Relaxed structures from a DFT study of a free-standing (110) film of 6 cation layers cut from tetragonal (P42/nmc) Hf0.5Zr0.5O2; indexed on a 3.6 × 3.6 × 5.2 Å cell, Hf and Zr in alternate planes, with 2 × (O replaced by 2 F) on each face per 26 Å² cell

They can include metastable forms, forms that only their symmetry keeps from distorting, and reference structures, such as a clean host or a free molecule. Many lattices were held, and may come from another functional. Learned potentials proposed many of the starting structures, and made any amorphous part.

A film (8 F, 6 Hf, 20 O and 6 Zr atoms), relaxed in r2SCAN+rVV10:
40
Lattice="5.0625 0 0 0 5.1806 0 0 0 29.2" pbc="T T F"
F 1.52 3.556 7.011
F 4.067 4.224 7.017
F 1.062 1.098 7.323
F 3.613 1.549 7.334
Hf 0.021 2.748 8.172
Zr 2.548 5.058 8.169
O 3.421 3.408 9.288
O 0.876 4.388 9.256
O 3.251 0.771 9.818
O 0.744 1.853 9.807
Zr 4.985 0.086 10.836
Hf 2.458 2.507 10.847
O 1.154 3.689 11.994
O 3.684 4.072 11.993
O 1.233 1.075 12.128
O 3.768 1.538 12.132
Hf 0.008 2.598 13.331
Zr 2.535 5.17 13.329
O 3.798 1.024 14.6
O 1.267 1.573 14.6
O 3.798 3.624 14.6
O 1.267 4.12 14.6
Hf 2.526 2.598 15.869
Zr 5.061 5.171 15.871
O 1.301 1.076 17.072
O 3.829 1.539 17.068
O 1.379 3.69 17.205
O 3.912 4.073 17.207
Zr 2.611 0.087 18.364
Hf 0.075 2.508 18.353
O 4.345 0.772 19.382
O 1.79 1.854 19.394
O 4.176 3.409 19.912
O 1.658 4.389 19.943
Hf 2.513 2.749 21.028
Zr 5.048 5.059 21.031
F 1.472 1.099 21.877
F 3.983 1.55 21.865
F 1.013 3.557 22.189
F 3.529 4.225 22.183

A film (8 F, 6 Hf, 20 O and 6 Zr atoms), relaxed in r2SCAN+rVV10:
40
Lattice="5.0625 0 0 0 5.1806 0 0 0 29.4" pbc="T T F"
F 0.975 1.542 7.016
F 1.516 4.104 7.007
F 3.54 2.12 7.46
F 4.063 4.7 7.461
Zr 2.349 0.49 8.211
Hf 0.158 3.083 8.219
O 1.297 1.916 9.439
O 1.195 4.499 9.415
O 3.544 0.835 9.817
O 3.993 3.422 9.799
Hf 2.634 2.454 10.945
Zr 4.95 5.057 10.934
O 1.326 0.957 12.086
O 1.212 3.533 12.087
O 3.854 1.385 12.225
O 3.749 3.956 12.223
Hf 0.019 2.497 13.43
Zr 2.513 5.081 13.427
O 3.796 0.902 14.697
O 1.263 1.432 14.699
O 3.792 3.477 14.697
O 1.262 4.004 14.699
Hf 2.502 2.501 15.968
Zr 0.014 5.085 15.97
O 3.731 1.387 17.169
O 3.839 3.959 17.172
O 1.197 0.963 17.313
O 1.312 3.539 17.311
Hf 4.949 2.46 18.45
Zr 2.639 5.062 18.461
O 4.043 0.842 19.58
O 3.591 3.43 19.596
O 1.221 1.936 19.962
O 1.334 4.519 19.986
Zr 0.175 0.506 21.189
Hf 2.365 3.099 21.18
F 4.045 2.135 21.936
F 3.524 4.715 21.936
F 1.549 1.558 22.384
F 1.007 4.121 22.393

A film (8 F, 6 Hf, 20 O and 6 Zr atoms), relaxed in r2SCAN+rVV10:
40
Lattice="5.0625 0 0 0 5.1806 0 0 0 29.6" pbc="T T F"
F 3.562 0.29 7.003
F 4.057 2.854 7.008
F 1.418 2.418 7.542
F 1.096 5.024 7.54
Hf 4.861 1.34 8.246
Zr 2.739 3.93 8.237
O 4.139 4.883 9.338
O 3.469 2.288 9.354
O 0.89 1.346 9.984
O 1.669 3.933 9.999
Hf 2.339 2.25 11.074
Zr 0.194 4.836 11.071
O 3.762 0.986 11.98
O 3.825 3.557 11.987
O 1.297 0.884 12.477
O 1.231 3.455 12.48
Hf 4.866 2.189 13.384
Zr 2.728 4.781 13.392
O 4.331 0.389 14.386
O 3.303 2.975 14.419
O 0.773 2.301 15.181
O 1.8 4.888 15.215
Zr 0.197 0.495 16.209
Hf 2.335 3.088 16.217
O 3.763 1.822 17.12
O 3.829 4.392 17.124
O 1.295 1.719 17.613
O 1.231 4.291 17.621
Zr 2.726 0.44 18.529
Hf 4.872 3.026 18.527
O 4.2 1.343 19.603
O 3.423 3.929 19.615
O 0.942 2.985 20.246
O 1.609 0.391 20.263
Zr 0.21 1.344 21.364
Hf 2.332 3.934 21.354
F 3.63 0.249 22.059
F 3.953 2.857 22.058
F 1.53 2.418 22.591
F 1.033 4.983 22.597
